Relaxed point defects in SnVO4 (Cmmm)

Each is one defect in a periodic cell, named by the atoms that it adds and removes. Nearby atoms may have rearranged, and its site needn't be the most stable one. Unless it was free, the lattice is the bulk crystal's, which may come from another functional.

One V vacancy (O64Sn16V15, net moment 11 μB), relaxed in r2SCAN+U:
95
Lattice="-6.476 -6.5214 6.2143 0 -13.0428 12.4285 0 0 12.4285" pbc="T T T"
O -1.872 -3.235 4.664
O -3.218 -5.233 5.91
Sn -6.402 -6.519 6.248
O 0 -2.052 6.238
Sn -0.041 -6.508 6.264
O -1.271 -6.598 7.794
O -5.158 -6.486 7.758
O -1.9 -3.314 7.771
Sn -3.233 -9.798 9.339
O -6.455 -8.576 9.339
Sn -6.394 -6.518 9.285
Sn -0.035 -6.476 9.308
O -0.003 -2.076 9.313
O -3.228 -5.233 9.622
O -3.217 -7.784 9.69
V -3.223 -6.469 10.725
V -6.462 -9.775 10.878
O -4.566 -9.795 10.908
O -1.876 -9.805 10.898
O -5.117 -6.502 10.931
O -1.332 -6.484 10.937
O -1.877 -3.244 10.891
O -3.228 -11.854 12.425
O -6.463 -10.983 12.426
Sn -3.22 -9.826 12.441
Sn -6.47 -6.532 12.434
Sn -3.23 -3.282 12.437
O -3.237 -5.32 12.525
O -3.228 -7.75 12.611
O -5.074 -13.074 14.002
V -3.216 -13.08 13.987
O -1.372 -13.041 13.979
V -6.459 -9.805 13.982
O -4.569 -9.831 13.987
O -1.863 -9.83 13.977
V -3.211 -6.591 13.988
O -5.148 -6.48 14.001
O -1.306 -6.505 13.986
O -1.876 -3.246 13.986
O -3.222 -7.753 15.37
O -3.217 -11.849 15.546
Sn -3.22 -9.825 15.531
O -3.217 -5.327 15.464
Sn -3.212 -3.285 15.542
O -3.215 -14.283 15.559
O -6.46 -10.972 15.552
Sn -6.471 -6.586 15.554
O -6.461 -15.088 15.709
V -6.458 -16.343 16.946
O -5.111 -6.534 17.044
O -1.32 -6.523 17.05
O -4.57 -16.288 17.088
O -5.113 -13.025 17.076
V -3.21 -13.046 17.059
O -1.312 -13.034 17.072
V -6.461 -9.787 17.111
O -4.562 -9.798 17.075
O -1.868 -9.794 17.07
V -3.216 -6.481 17.249
O -3.206 -7.786 18.299
O -6.456 -17.471 18.544
Sn -3.221 -16.245 18.645
O -6.446 -15.09 18.611
Sn -6.441 -13.036 18.642
O -0.008 -10.983 18.616
Sn -3.216 -9.797 18.64
O -6.458 -8.582 18.639
O -3.21 -14.231 18.656
O -3.205 -11.817 18.653
O -6.425 -10.984 18.665
V -6.454 -16.293 20.097
O -4.552 -16.346 20.192
O -5.102 -13.034 20.202
V -3.225 -13.015 20.201
O -1.327 -13.001 20.216
V -6.462 -9.757 20.202
O -4.528 -9.705 20.201
O -1.861 -9.724 20.224
O -6.464 -17.496 21.722
O -6.443 -15.083 21.688
O -3.216 -14.236 21.746
O -6.427 -10.979 21.748
Sn -3.217 -16.248 21.754
Sn -6.444 -13.024 21.762
O -3.225 -11.822 21.763
O -0.002 -11.009 21.859
V -6.456 -16.3 23.169
O -4.576 -16.279 23.308
O -5.125 -13.056 23.335
V -3.228 -13.052 23.342
O -1.321 -13.06 23.331
O -6.456 -15.104 24.804
O -3.232 -14.287 24.854
V -6.465 -16.282 26.22
O -4.615 -16.286 26.44
